Relaxed point defects in SrLaInSeS3 (Pmc21)

Each is one defect in a periodic cell, named by the atoms that it adds and removes. Nearby atoms may have rearranged, and its site needn't be the most stable one. Unless it was free, the lattice is the bulk crystal's, which may come from another functional.

Se in place of one La atom (In8La7S24Se9Sr8, charge -1), loosely relaxed in r2SCAN+rVV10:
56
Lattice="8.3496 -7.357 0 -8.3496 -7.357 0 0 0 -11.6618" pbc="T T T"
S -4.113 -10.964 -10.221
S 4.199 -10.954 -10.175
S 0.01 -10.914 -10.171
S 0.046 -3.49 -10.139
In 2.278 -2.047 -9.62
In -2.182 -1.926 -9.576
In -2.002 -9.251 -9.525
In 2.07 -9.332 -9.505
Se -4.182 -7.489 -8.893
Se 4.147 -7.453 -8.929
Se 0.013 -7.414 -8.898
Se 8.207 -7.426 -8.877
Se -0.968 -12.633 -7.997
La 4.235 -4.788 -7.502
La -4.298 -4.814 -7.382
La -0.014 -4.793 -7.379
S -2.097 -10.169 -7.168
S 2.119 -10.171 -7.154
S -2.09 -2.821 -7.177
S 2.105 -2.807 -7.207
S -6.201 -6.399 -6.057
S -2.074 -6.355 -6.115
S 2.12 -6.32 -6.145
S 6.295 -6.286 -6.119
Sr 0.034 -8.619 -5.897
Sr 4.17 -8.511 -5.919
Sr 0.052 -1.07 -5.873
Sr -4.148 -8.502 -5.816
S -4.129 -3.761 -4.305
S 4.222 -3.765 -4.298
S 0.044 -3.745 -4.337
S 0.021 -11.056 -4.154
In 2.079 -12.77 -3.782
In 2.125 -5.44 -3.763
In -1.983 -12.667 -3.705
In -2.053 -5.461 -3.739
Se 0.045 -7.232 -3.077
Se 4.249 -7.22 -3.134
Se -0.02 -14.597 -3.05
Se -4.13 -7.25 -3.015
La -4.149 -9.883 -1.582
La 4.187 -9.909 -1.618
La 0.012 -2.532 -1.613
La 0.018 -9.886 -1.523
S 2.122 -11.911 -1.355
S 2.106 -4.52 -1.361
S -2.089 -11.872 -1.286
S -2.055 -4.523 -1.347
S 2.124 -8.379 -0.263
S 6.275 -8.372 -0.313
S -6.27 -8.341 -0.253
S -2.074 -8.337 -0.254
Sr 4.191 -6.231 -0.066
Sr 0.01 -13.54 -0.027
Sr -4.147 -6.199 -0.01
Sr 0.035 -6.182 -0.019

Se in place of one La atom (In8La7S24Se9Sr8, charge -3), loosely relaxed in r2SCAN+rVV10:
56
Lattice="8.3496 -7.357 0 -8.3496 -7.357 0 0 0 -11.6618" pbc="T T T"
Sr 0.06 -13.497 -11.64
Sr 4.339 -6.225 -11.613
S 0.179 -10.662 -10.382
S -4.039 -10.951 -10.197
S -4.126 -3.637 -10.173
S 0.105 -3.555 -10.117
In 2.333 -2.11 -9.63
In -1.902 -9.267 -9.509
In 2.071 -9.277 -9.485
In -2.224 -1.98 -9.547
Se -1.74 -12.994 -9.322
Se 3.995 -7.564 -8.87
Se 7.984 -7.494 -8.854
Se -4.242 -7.433 -8.901
Se -0.006 -7.332 -8.866
La -4.315 -4.801 -7.379
La 4.399 -4.835 -7.387
La -0.004 -4.756 -7.333
S -2.123 -10.062 -7.161
S 2.097 -2.768 -7.211
S 2.091 -10.211 -7.113
S -2.119 -2.857 -7.122
S -2.083 -6.337 -6.089
S 2.12 -6.309 -6.096
S -6.215 -6.393 -6.041
S 6.217 -6.411 -5.968
Sr 0.024 -8.627 -5.897
Sr -4.165 -8.483 -5.829
Sr 4.146 -8.527 -5.81
Sr -0.001 -1.017 -5.827
S 0.052 -3.717 -4.293
S 4.191 -3.729 -4.279
S -4.127 -3.762 -4.249
S 0.036 -11.049 -4.127
In 2.056 -12.737 -3.776
In -2.003 -12.749 -3.732
In -2.049 -5.441 -3.725
In 2.16 -5.448 -3.712
Se 0.049 -7.201 -3.077
Se 0.057 -14.611 -2.979
Se -4.109 -7.259 -3.011
Se 4.201 -7.234 -3.012
La -4.106 -9.883 -1.582
La 4.218 -9.873 -1.559
La 0.056 -2.535 -1.569
La 0.089 -9.818 -1.522
S -2.034 -11.854 -1.354
S 2.163 -11.9 -1.348
S -2.015 -4.531 -1.333
S 2.167 -4.511 -1.317
S 6.329 -8.407 -0.302
S 2.212 -8.276 -0.301
S -6.226 -8.35 -0.227
S -2.062 -8.315 -0.233
Sr -4.115 -6.202 -0.02
Sr 0.098 -6.182 0

Se in place of one La atom (In8La7S24Se9Sr8, charge +2, atomic moments summing to 0.7 μB), loosely relaxed in r2SCAN+rVV10:
56
Lattice="8.3496 -7.357 0 -8.3496 -7.357 0 0 0 -11.6618" pbc="T T T"
Sr 0.001 -13.59 -11.647
S -0.008 -10.885 -10.269
S -3.898 -10.995 -10.155
S 4 -10.978 -10.192
S 0.117 -2.981 -9.995
In -1.893 -9.252 -9.7
In -5.724 -9.341 -9.611
In 1.917 -9.292 -9.62
In 5.707 -9.194 -9.555
Se -0.068 -0.851 -9.118
Se -0.021 -7.313 -8.972
Se -3.944 -7.522 -8.857
Se 3.94 -7.396 -8.905
La -4.302 -4.81 -7.397
La 4.251 -4.844 -7.361
La -0.014 -4.698 -7.351
S -1.974 -10.139 -7.162
S 2.119 -10.048 -7.215
S -2.218 -2.839 -7.233
S 2.212 -2.809 -7.215
Se -0.241 -11.53 -6.604
S 6.188 -6.478 -6.103
S -6.333 -6.329 -6.127
S -2.096 -6.295 -6.133
S 2.089 -6.263 -6.122
Sr 0.052 -8.355 -5.931
Sr -0.007 -1.104 -5.909
Sr -4.179 -8.468 -5.803
Sr 4.13 -8.517 -5.802
S -0.208 -11.187 -4.464
S -4.162 -3.813 -4.324
S 4.158 -3.801 -4.33
S 0.006 -3.714 -4.344
In -2.03 -5.382 -3.756
In -6.068 -5.69 -3.727
In 6.081 -5.669 -3.716
In 2.04 -5.375 -3.729
Se 0.003 -14.605 -3.056
Se 0.02 -7.235 -3.109
Se -4.036 -7.277 -3.038
Se 4.035 -7.271 -3.032
La -4.147 -9.944 -1.637
La 4.148 -9.948 -1.623
La 0.002 -2.468 -1.576
S 2.033 -11.939 -1.471
La 0.011 -9.886 -1.527
S -2.036 -11.923 -1.431
S -2.043 -4.495 -1.316
S 2.052 -4.476 -1.277
S -2.09 -8.326 -0.385
S 6.177 -8.378 -0.28
S -6.153 -8.343 -0.269
S 2.096 -8.35 -0.323
Sr 0.008 -6.24 -0.149
Sr 4.17 -6.202 -0.064
Sr -4.147 -6.197 -0.037

Se in place of one La atom (In8La7S24Se9Sr8, charge -2, atomic moments summing to 0.7 μB), loosely relaxed in r2SCAN+rVV10:
56
Lattice="8.3496 -7.357 0 -8.3496 -7.357 0 0 0 -11.6618" pbc="T T T"
S 0.068 -10.776 -10.311
S -4.043 -10.984 -10.173
S 4.228 -10.954 -10.163
S 0.095 -3.556 -10.125
In 2.343 -2.125 -9.633
In -2.131 -1.999 -9.571
In 2.053 -9.31 -9.511
In -1.962 -9.231 -9.493
Se -1.796 -13.028 -9.328
Se 4.125 -7.489 -8.868
Se -4.222 -7.445 -8.904
Se 0.026 -7.371 -8.875
Se 8.087 -7.391 -8.852
La -4.293 -4.802 -7.381
La 0.026 -4.772 -7.339
La 4.365 -4.786 -7.306
S 2.143 -10.137 -7.157
S -2.086 -2.835 -7.157
S 2.091 -2.745 -7.211
S -2.111 -10.064 -7.148
S -2.064 -6.326 -6.099
S 2.125 -6.313 -6.091
S 6.233 -6.381 -5.959
S -6.22 -6.348 -6.047
Sr 0.037 -8.624 -5.884
Sr -4.165 -8.453 -5.822
Sr 4.188 -8.497 -5.796
Sr 0.012 -0.996 -5.84
S -4.105 -3.753 -4.273
S 0.052 -3.723 -4.316
S 4.17 -3.727 -4.286
S 0.051 -11.052 -4.137
In 2.079 -12.736 -3.767
In -1.999 -12.733 -3.731
In -2.043 -5.444 -3.723
In 2.131 -5.446 -3.71
Se 0.037 -7.216 -3.062
Se 0.056 -14.619 -3
Se 4.161 -7.251 -2.993
Se -4.109 -7.246 -3.006
La -4.105 -9.884 -1.59
La 4.204 -9.898 -1.575
La 0.04 -2.549 -1.593
La 0.052 -9.861 -1.511
S -2.057 -11.88 -1.358
S 2.151 -11.905 -1.338
S -2.032 -4.534 -1.326
S 2.151 -4.513 -1.312
S 6.315 -8.414 -0.293
S -6.229 -8.377 -0.223
S -2.072 -8.317 -0.228
S 2.173 -8.326 -0.227
Sr 0.05 -13.543 -0.045
Sr -4.133 -6.201 -0.009
Sr 0.069 -6.187 -0.004
Sr 4.291 -6.232 -0.002

Se in place of one In atom (In7La8S24Se9Sr8, charge +1), relaxed in r2SCAN+rVV10:
56
Lattice="8.3496 -7.357 0 -8.3496 -7.357 0 0 0 -11.6618" pbc="T T T"
S -4.162 -10.931 -10.16
S -0.008 -10.922 -10.181
S 4.165 -10.93 -10.182
S -0.011 -3.57 -10.167
In -2.087 -9.271 -9.578
In 2.086 -9.265 -9.581
In -2.087 -1.909 -9.573
In 2.089 -1.923 -9.566
Se -4.177 -7.476 -8.885
Se -0.013 -7.47 -8.903
Se 4.181 -7.475 -8.9
Se 0.018 -0.107 -8.879
La -0.001 -12.166 -7.428
La -4.177 -4.811 -7.439
La -0.009 -4.806 -7.438
La 4.185 -4.805 -7.432
S -2.072 -10.184 -7.162
S 2.086 -10.186 -7.201
S -2.104 -2.827 -7.172
S 2.086 -2.832 -7.179
S -6.258 -6.351 -6.065
S 6.268 -6.354 -6.108
S -2.089 -6.348 -6.109
S 2.088 -6.339 -6.126
Sr -4.174 -8.511 -5.865
Sr 0.021 -8.506 -5.869
Sr 4.154 -8.505 -5.87
Sr 0.002 -1.154 -5.861
S 0.107 -11.205 -4.314
S -4.298 -3.855 -4.316
S -0.004 -3.762 -4.311
S 4.179 -3.766 -4.317
In -2.115 -12.797 -3.747
Se 2.095 -12.847 -3.735
In -2.047 -5.443 -3.745
In 2.092 -5.444 -3.745
Se 0.094 -14.54 -3.077
Se -0.015 -7.262 -3.077
Se 4.198 -7.271 -3.074
Se -4.264 -7.182 -3.078
La -4.195 -9.925 -1.579
La 0.001 -9.91 -1.572
La 4.168 -9.913 -1.579
La 0.012 -2.56 -1.57
S -2.085 -11.9 -1.368
S 2.085 -11.907 -1.412
S -2.095 -4.539 -1.369
S 2.081 -4.557 -1.345
S -6.259 -8.37 -0.282
S -2.118 -8.359 -0.328
S 2.089 -8.362 -0.301
S 6.282 -8.355 -0.306
Sr 0.006 -13.558 -0.004
Sr -4.184 -6.201 -0.007
Sr -0.014 -6.218 -0.024
Sr 4.181 -6.214 -0.022

Sr in place of one S atom (In8La8S23Se8Sr9, charge +2), loosely relaxed in r2SCAN+rVV10:
56
Lattice="8.3496 -7.357 0 -8.3496 -7.357 0 0 0 -11.6618" pbc="T T T"
Sr 4.2 -6.102 -11.617
S 0.005 -10.866 -10.213
S 4.162 -10.886 -10.155
S -0.024 -3.501 -10.241
S -4.033 -10.878 -10.106
In -6.213 -9.235 -9.621
In -2.097 -1.894 -9.636
In -2.097 -9.136 -9.5
In 2.147 -9.159 -9.438
Se 0.005 -0.133 -9.058
Se -4.16 -7.426 -8.874
Se -0.01 -7.409 -8.924
Se 4.247 -7.428 -8.903
La 0.039 -12.244 -7.769
La 0.016 -4.712 -7.511
La -4.125 -4.763 -7.415
La 4.238 -4.752 -7.412
S 2.112 -2.757 -7.263
S -2.058 -2.768 -7.229
S 2.034 -10.191 -7.1
S -1.905 -10.178 -6.964
S -2.048 -6.301 -6.19
S 6.358 -6.295 -6.245
S 2.141 -6.232 -6.218
S -6.306 -6.222 -6.147
Sr 4.215 -8.471 -5.958
Sr 0.115 -8.258 -5.996
Sr -4.19 -8.453 -5.886
Sr 0.033 -1.091 -5.94
S -4.053 -3.843 -4.372
S 0.018 -3.724 -4.373
Sr -1.547 -11.621 -4.32
S 3.996 -3.694 -4.335
In -1.96 -5.365 -3.8
In 1.982 -5.375 -3.801
In -5.77 -5.695 -3.726
Se 3.286 -7.805 -3.188
Se -7.947 -7.305 -3.161
Se -3.878 -7.323 -3.056
Se -0.111 -7.288 -3.112
In 5.894 -6.931 -2.997
S 1.987 -11.848 -1.558
La -4.152 -9.908 -1.566
La 0.062 -2.547 -1.626
S -1.973 -11.729 -1.453
La 4.132 -9.987 -1.522
S 2.118 -4.56 -1.362
S -2.062 -4.498 -1.371
La 0.064 -9.712 -1.217
S 6.231 -8.237 -0.517
S -6.215 -8.338 -0.309
Sr 0.036 -13.541 -0.163
S -2.124 -8.253 -0.227
S 2.171 -8.266 -0.109
Sr -4.183 -6.157 -0.02
Sr -0.006 -6.116 -0.033

Sr in place of one S atom (In8La8S23Se8Sr9, charge +4), loosely relaxed in r2SCAN+rVV10:
56
Lattice="8.3496 -7.357 0 -8.3496 -7.357 0 0 0 -11.6618" pbc="T T T"
Sr -4.252 -6.186 -11.636
Sr 4.187 -6.153 -11.622
S -0.018 -10.942 -10.269
S -4.097 -10.887 -10.153
S -0.004 -3.538 -10.223
S 4.027 -10.924 -10.138
In 2.089 -1.923 -9.652
In -2.095 -1.896 -9.618
In -2.188 -9.142 -9.437
In 2.145 -9.133 -9.418
Se 0.026 -0.13 -8.997
Se -0.025 -7.46 -8.946
Se -4.264 -7.429 -8.833
Se 4.218 -7.426 -8.842
La -0.016 -12.21 -7.846
La 0 -4.733 -7.518
La -4.178 -4.763 -7.437
La 4.169 -4.765 -7.402
S -2.111 -2.783 -7.258
S 2.092 -2.782 -7.235
S -1.966 -10.223 -7.048
S 1.953 -10.241 -7.021
S -2.115 -6.286 -6.163
S 2.088 -6.294 -6.182
Sr -0.013 -8.272 -6.025
S 6.373 -6.199 -6.035
Sr -4.174 -8.524 -5.882
Sr 4.159 -8.482 -5.921
S -6.386 -6.18 -5.898
Sr -0.013 -1.138 -5.915
S 0.048 -3.734 -4.366
S 4.091 -3.876 -4.343
S -3.801 -3.673 -4.345
Sr -0.036 -11.939 -4.237
In -5.263 -5.554 -3.777
In -1.789 -5.432 -3.772
In 1.962 -5.334 -3.81
In 5.58 -5.995 -3.605
Se 0.019 -7.388 -3.104
Se 7.962 -7.367 -3.117
Se -3.787 -7.407 -3.049
Se 3.647 -7.446 -3.047
S 1.875 -11.832 -1.884
S -1.929 -11.789 -1.749
La -4.207 -9.965 -1.564
La -0.051 -2.56 -1.586
La 4.169 -9.95 -1.484
S -2.12 -4.579 -1.357
S 2.068 -4.549 -1.356
La -0.033 -9.68 -1.125
S -6.268 -8.325 -0.388
S 6.2 -8.328 -0.302
Sr -0.025 -13.588 -0.196
S -2.221 -8.288 -0.176
S 2.165 -8.297 -0.155
Sr -0.019 -6.131 -0.02

Sr in place of one Se atom (In8La8S24Se7Sr9, charge +4), loosely relaxed in r2SCAN+rVV10:
56
Lattice="8.3496 -7.357 0 -8.3496 -7.357 0 0 0 -11.6618" pbc="T T T"
Sr 0 -6.34 -11.64
Sr -0.008 -13.506 -11.359
S -4.182 -10.954 -10.25
S 4.206 -10.956 -10.245
S 0.004 -3.587 -10.183
S -0.006 -10.971 -10.055
In -2.073 -9.337 -9.552
In 2.079 -9.33 -9.555
In -2.075 -1.904 -9.646
In 2.081 -1.918 -9.647
Se -0.007 -7.552 -8.877
Se -4.242 -7.524 -8.916
Se 4.251 -7.498 -8.916
Se -0.003 -0.109 -8.779
La -4.154 -4.838 -7.565
La 4.17 -4.815 -7.554
La -0.001 -4.913 -7.515
S -2.106 -2.9 -7.295
S 2.111 -2.9 -7.289
La 0.013 -12.103 -7.245
S 2.158 -10.234 -7.173
S -2.129 -10.239 -7.134
S -2.109 -6.313 -6.131
S 2.122 -6.306 -6.131
Sr 0.003 -1.357 -6.078
Sr -4.167 -8.497 -5.902
Sr 0.02 -8.471 -5.865
Sr 4.18 -8.496 -5.921
S -6.381 -6.424 -5.743
S 6.402 -6.402 -5.684
S 0.23 -10.961 -4.359
S -3.752 -3.578 -4.286
S 3.768 -3.609 -4.302
S -0.031 -3.612 -4.203
In 1.819 -5.394 -3.752
In -5.376 -5.251 -3.801
In -1.91 -5.432 -3.729
In 5.221 -5.418 -3.748
Sr -0.015 -13.574 -3.336
Se 3.791 -7.4 -3.051
Se -3.947 -7.318 -3.062
Se -0.034 -7.209 -3.067
La 0.013 -9.906 -1.713
S -2.007 -12.104 -1.614
S 2.004 -12.112 -1.533
La 4.198 -9.965 -1.457
La -4.201 -9.928 -1.504
S -2.123 -4.647 -1.273
S 2.125 -4.638 -1.297
La -0.006 -2.828 -1.334
S -6.385 -8.297 -0.458
S 6.382 -8.286 -0.478
S -2.071 -8.476 -0.285
S 2.075 -8.469 -0.266
Sr -4.168 -6.296 -0.027
Sr 4.17 -6.285 -0.031

Sr in place of one In atom (In7La8S24Se8Sr9, charge -1), relaxed in r2SCAN+rVV10:
56
Lattice="8.3496 -7.357 0 -8.3496 -7.357 0 0 0 -11.6618" pbc="T T T"
S -4.19 -10.946 -10.154
S -0.016 -10.936 -10.124
S 4.199 -10.934 -10.131
S 0.019 -3.589 -10.15
In -2.088 -9.279 -9.571
In 2.086 -9.279 -9.555
In -2.085 -1.92 -9.569
In 2.088 -1.899 -9.587
Se -4.139 -7.481 -8.944
Se 0.005 -7.47 -8.887
Se 4.161 -7.469 -8.89
Se -0.045 -0.126 -8.94
La -4.17 -4.816 -7.453
La -0.011 -12.171 -7.441
La 0.008 -4.812 -7.427
La 4.162 -4.812 -7.429
S -2.107 -10.175 -7.193
S -2.073 -2.822 -7.19
S 2.086 -2.819 -7.195
S 2.087 -10.182 -7.143
S -6.261 -6.422 -6.411
S 2.089 -6.364 -6.136
S -2.085 -6.342 -6.135
S 6.256 -6.345 -6.137
Sr -4.176 -8.508 -5.882
Sr 0 -1.151 -5.885
Sr -0.026 -8.498 -5.845
Sr 4.201 -8.502 -5.843
S -0.215 -11.031 -4.302
S 0.049 -3.791 -4.34
S 4.129 -3.795 -4.338
S -3.953 -3.669 -4.289
Sr 2.091 -12.81 -3.767
In -2.151 -12.793 -3.74
In -2.022 -5.431 -3.738
In 2.089 -5.445 -3.741
Se -3.973 -7.37 -3.077
Se 8.147 -7.367 -3.081
Se 0.042 -7.23 -3.057
Se 4.126 -7.231 -3.056
La -4.162 -9.927 -1.593
La -0.001 -9.91 -1.581
La 4.175 -9.91 -1.57
La -0.018 -2.568 -1.597
S -2.099 -11.912 -1.323
S -2.074 -4.556 -1.318
S 2.084 -4.529 -1.336
S 2.086 -11.792 -1.14
S -6.263 -8.359 -0.317
S -2.074 -8.379 -0.274
S 6.253 -8.375 -0.274
S 2.086 -8.341 -0.264
Sr -4.171 -6.216 -0.054
Sr -0.002 -13.57 -0.048
Sr 0.008 -6.211 -0.01
Sr 4.167 -6.21 -0.012

La in place of one S atom (In8La9S23Se8Sr8, charge +1, atomic moments summing to 0.7 μB), loosely relaxed in r2SCAN+rVV10:
56
Lattice="8.3496 -7.357 0 -8.3496 -7.357 0 0 0 -11.6618" pbc="T T T"
Sr -0.041 -13.662 -11.627
Sr -4.148 -6.31 -11.625
Sr 0.026 -6.267 -11.628
Sr 4.136 -6.266 -11.63
S 0.03 -11.032 -10.164
S 4.134 -11.034 -10.16
S -4.2 -10.992 -10.135
S 0.019 -3.635 -10.127
In -2.135 -9.328 -9.538
In 2.089 -9.287 -9.47
In -2.036 -1.97 -9.533
In 2.088 -1.979 -9.547
Se -4.162 -7.54 -8.865
Se -0.019 -7.531 -8.867
Se 4.2 -7.532 -8.874
Se -0.007 -0.182 -8.866
La -0.004 -12.228 -7.478
La -4.162 -4.873 -7.473
La 0.028 -4.86 -7.4
La 4.156 -4.859 -7.404
S -2.1 -10.255 -7.18
S -2.07 -2.899 -7.178
S 2.094 -10.258 -7.116
S 2.092 -2.856 -7.147
S -6.256 -6.41 -6.234
S -2.095 -6.373 -6.095
S 2.095 -6.4 -6.093
S 6.285 -6.376 -6.1
Sr -0.072 -8.529 -5.922
Sr 4.26 -8.524 -5.926
Sr -4.173 -8.543 -5.814
Sr 0.008 -1.185 -5.817
S 0.033 -3.809 -4.299
S 4.14 -3.818 -4.298
S -0.266 -11.07 -4.193
S -3.911 -3.709 -4.182
In -2.148 -12.816 -3.719
La 2.089 -12.654 -3.708
In -2.026 -5.46 -3.711
In 2.085 -5.394 -3.744
In 2.098 -9.109 -3.592
Se -0.06 -14.657 -2.998
Se -4.123 -7.303 -2.993
Se 0.003 -7.301 -3.013
Se 4.173 -7.311 -3.007
La -4.179 -9.972 -1.559
La -0.01 -2.612 -1.566
La -0.079 -9.991 -1.361
S -2.136 -11.995 -1.279
La 4.243 -9.995 -1.345
S -2.052 -4.641 -1.271
S 2.079 -4.586 -1.314
S -6.268 -8.395 -0.266
S 2.077 -8.471 -0.198
S -2.105 -8.405 -0.237
S 6.275 -8.405 -0.23

La in place of one S atom (In8La9S23Se8Sr8, charge +3), loosely relaxed in r2SCAN+rVV10:
56
Lattice="8.3496 -7.357 0 -8.3496 -7.357 0 0 0 -11.6618" pbc="T T T"
S 0.035 -10.851 -10.269
S 4.138 -10.854 -10.27
S -4.185 -10.903 -10.165
S -0.003 -3.548 -10.16
In 2.083 -9.221 -9.741
In -2.142 -9.135 -9.617
In 6.3 -9.143 -9.621
In 2.077 -1.965 -9.617
Se 0.066 -7.528 -8.887
Se 4.098 -7.53 -8.888
Se -8.233 -7.401 -8.912
Se -4.307 -7.398 -8.914
La -0.173 -12.072 -7.738
La -3.997 -4.72 -7.739
La 0.058 -4.795 -7.429
La 4.115 -4.791 -7.433
S -2.096 -10.15 -7.304
S -2.082 -2.795 -7.304
S 2.087 -2.704 -7.149
S 2.093 -10.681 -6.858
S -2.073 -6.285 -6.219
S 6.255 -6.282 -6.231
S 2.091 -6.349 -6.146
Sr -3.98 -8.54 -5.987
Sr -0.195 -1.186 -5.987
Sr 0.021 -8.488 -5.892
Sr 4.159 -8.488 -5.89
S 0.049 -3.735 -4.368
S 4.123 -3.733 -4.372
S -0.33 -10.934 -4.306
S -3.838 -3.572 -4.295
La 2.089 -12.316 -4.101
In -2.283 -12.676 -3.829
In -1.894 -5.32 -3.818
In 2.087 -5.448 -3.727
In -6.259 -8.716 -3.36
Se -0.042 -14.476 -3.284
Se -4.129 -7.117 -3.279
Se -0.006 -7.189 -3.111
Se 4.175 -7.186 -3.11
La -0.044 -9.816 -1.608
La 4.214 -9.814 -1.602
La -4.125 -10.017 -1.485
La -0.06 -2.658 -1.492
S -2.064 -11.922 -1.357
S 2.085 -11.728 -1.432
S -2.119 -4.565 -1.347
S 2.082 -4.548 -1.325
S -6.273 -8.359 -0.365
S 2.084 -8.269 -0.407
S -2.147 -8.27 -0.313
S 6.321 -8.267 -0.315
Sr 0.068 -13.513 -0.128
Sr -4.251 -6.16 -0.129
Sr -0.005 -6.193 -0.009
Sr 4.174 -6.194 -0.01

La in place of one S atom (In8La9S23Se8Sr8, charge +5), relaxed in r2SCAN+rVV10:
56
Lattice="8.3496 -7.357 0 -8.3496 -7.357 0 0 0 -11.6618" pbc="T T T"
Sr -4.227 -6.187 -11.631
Sr -0.001 -6.153 -11.641
Sr 4.232 -6.185 -11.629
S -0.032 -10.987 -10.316
S -4.078 -10.909 -10.158
S 4.073 -10.914 -10.155
S 0.007 -3.556 -10.202
In -2.063 -1.918 -9.623
In 2.075 -1.92 -9.623
In -2.186 -9.142 -9.429
In 2.198 -9.124 -9.416
Se -0.003 -7.502 -8.923
Se 0.004 -0.113 -8.944
Se -4.254 -7.433 -8.839
Se 4.263 -7.424 -8.835
La -0.003 -12.153 -7.884
La -4.158 -4.756 -7.456
La 0.001 -4.776 -7.5
La 4.153 -4.748 -7.45
S -2.093 -2.799 -7.252
S 2.089 -2.797 -7.246
S 1.979 -10.243 -7.054
S -1.981 -10.241 -7.043
S -2.11 -6.301 -6.156
S 2.115 -6.305 -6.158
Sr 0.001 -8.313 -5.993
Sr -4.174 -8.49 -5.907
Sr 4.175 -8.493 -5.907
S -6.385 -6.17 -5.895
S 6.38 -6.175 -5.9
Sr -0.001 -1.189 -5.915
S 0 -3.751 -4.354
S -3.798 -3.673 -4.342
S 3.796 -3.673 -4.344
La -0.004 -12.321 -4.098
In -5.179 -5.597 -3.766
In 5.177 -5.598 -3.769
In -1.808 -5.434 -3.765
In 1.808 -5.433 -3.767
Se -0.001 -7.402 -3.071
Se 0.007 -0.123 -3.075
Se -3.718 -7.455 -3.035
Se 3.719 -7.455 -3.029
S -1.884 -11.847 -1.903
S 1.885 -11.848 -1.898
La -4.209 -9.953 -1.489
La 4.209 -9.958 -1.483
La -0.001 -2.637 -1.53
S -2.109 -4.597 -1.341
S 2.109 -4.598 -1.34
La 0 -9.673 -1.117
S -6.248 -8.34 -0.326
S 6.253 -8.341 -0.325
Sr 0 -13.623 -0.153
S -2.19 -8.305 -0.167
S 2.19 -8.309 -0.156

La in place of one S atom (In8La9S23Se8Sr8, charge -1), loosely relaxed in r2SCAN+rVV10:
56
Lattice="8.3496 -7.357 0 -8.3496 -7.357 0 0 0 -11.6618" pbc="T T T"
Sr 4.219 -6.155 -11.66
S -0.266 -10.96 -10.229
S -4.171 -10.88 -10.186
S -3.927 -3.699 -10.208
S 0.047 -3.516 -10.225
In -2.016 -1.868 -9.651
In 2.113 -1.874 -9.644
In -2.181 -9.144 -9.502
In 2.228 -9.256 -9.207
Se 0.069 -0.113 -9.04
Se -4.233 -7.388 -8.907
Se -0.122 -7.333 -8.932
Se 4.418 -7.305 -8.889
La 0.067 -12.115 -7.736
La -4.287 -4.696 -7.485
La -0.057 -4.727 -7.523
La 4.225 -4.762 -7.436
S 2.077 -2.817 -7.261
S -2.141 -2.744 -7.241
S -2.049 -10.133 -7.084
S -6.302 -6.392 -6.301
S 2.082 -6.296 -6.239
S -2.212 -6.225 -6.209
S 6.472 -6.166 -6.224
Sr 3.99 -8.578 -5.964
Sr -0.099 -8.233 -6.024
Sr -0.017 -1.122 -5.976
Sr -4.232 -8.501 -5.933
S 1.581 -10.505 -5.816
S 0.029 -3.752 -4.396
S 3.965 -3.785 -4.336
S -3.783 -3.672 -4.253
La -0.037 -12.108 -4.032
In -5.508 -5.568 -3.856
In -1.885 -5.402 -3.777
In 1.931 -5.403 -3.812
In 5.555 -5.851 -3.684
Se 3.694 -7.508 -3.109
Se -3.802 -7.388 -3.125
Se 0 -7.336 -3.098
Se 0.077 -0.112 -3.149
La -4.14 -9.911 -1.592
La 0.022 -2.577 -1.617
S 1.947 -11.761 -1.492
S -1.938 -11.72 -1.542
La 4.172 -9.951 -1.451
S 2.114 -4.555 -1.364
S -2.041 -4.565 -1.35
La 0.048 -9.72 -1.121
S -6.24 -8.324 -0.381
S 6.272 -8.298 -0.389
Sr -0.008 -13.552 -0.156
S -2.167 -8.242 -0.225
Sr -4.208 -6.181 -0.07
S 2.207 -8.317 -0.002
Sr 0.035 -6.141 -0.002

La in place of one S atom (In8La9S23Se8Sr8, charge +2, atomic moments summing to 0.3 μB), loosely relaxed in r2SCAN+rVV10:
56
Lattice="8.3496 -7.357 0 -8.3496 -7.357 0 0 0 -11.6618" pbc="T T T"
Sr -0.035 -13.674 -11.636
Sr -4.148 -6.322 -11.632
Sr 0.034 -6.273 -11.622
Sr 4.129 -6.272 -11.624
S 0.069 -11.033 -10.187
S 4.084 -11.039 -10.188
S 4.151 -3.656 -10.134
S 0.025 -3.648 -10.13
In 2.091 -2.011 -9.552
In -2.163 -9.324 -9.526
In 2.086 -9.327 -9.456
In -2.001 -1.953 -9.52
Se -4.18 -7.552 -8.871
Se 0.011 -7.566 -8.869
Se 4.167 -7.572 -8.876
Se 0.011 -0.188 -8.871
La -0.013 -12.235 -7.502
La -4.158 -4.884 -7.506
La 0.023 -4.881 -7.401
La 4.159 -4.884 -7.405
S -2.108 -10.275 -7.187
S -2.064 -2.921 -7.193
S 2.092 -2.898 -7.144
S 2.092 -10.282 -7.036
S -6.258 -6.405 -6.246
S -2.098 -6.387 -6.114
S 6.289 -6.392 -6.115
S 2.095 -6.471 -6.014
Sr -0.106 -8.56 -5.904
Sr 4.292 -8.559 -5.902
Sr -4.186 -8.544 -5.83
Sr 0.021 -1.188 -5.833
S 0.002 -3.795 -4.313
S 4.172 -3.802 -4.311
S -0.27 -11.042 -4.191
S -3.911 -3.686 -4.184
La 2.086 -12.593 -3.79
In 2.086 -5.265 -3.781
In -2.081 -12.793 -3.746
In -2.096 -5.437 -3.742
In 2.093 -8.78 -3.265
Se -0.014 -14.631 -3.011
Se -4.168 -7.276 -3.005
Se -0.085 -7.285 -3.007
Se 4.268 -7.294 -3
La -4.2 -9.971 -1.567
La 0.015 -2.608 -1.572
La -0.142 -10.028 -1.363
S -2.157 -12.009 -1.279
La 4.304 -10.038 -1.345
S -2.027 -4.651 -1.273
S 2.079 -4.601 -1.336
S 2.077 -8.499 -0.27
S -6.265 -8.4 -0.27
S -2.114 -8.419 -0.236
S 6.281 -8.419 -0.23
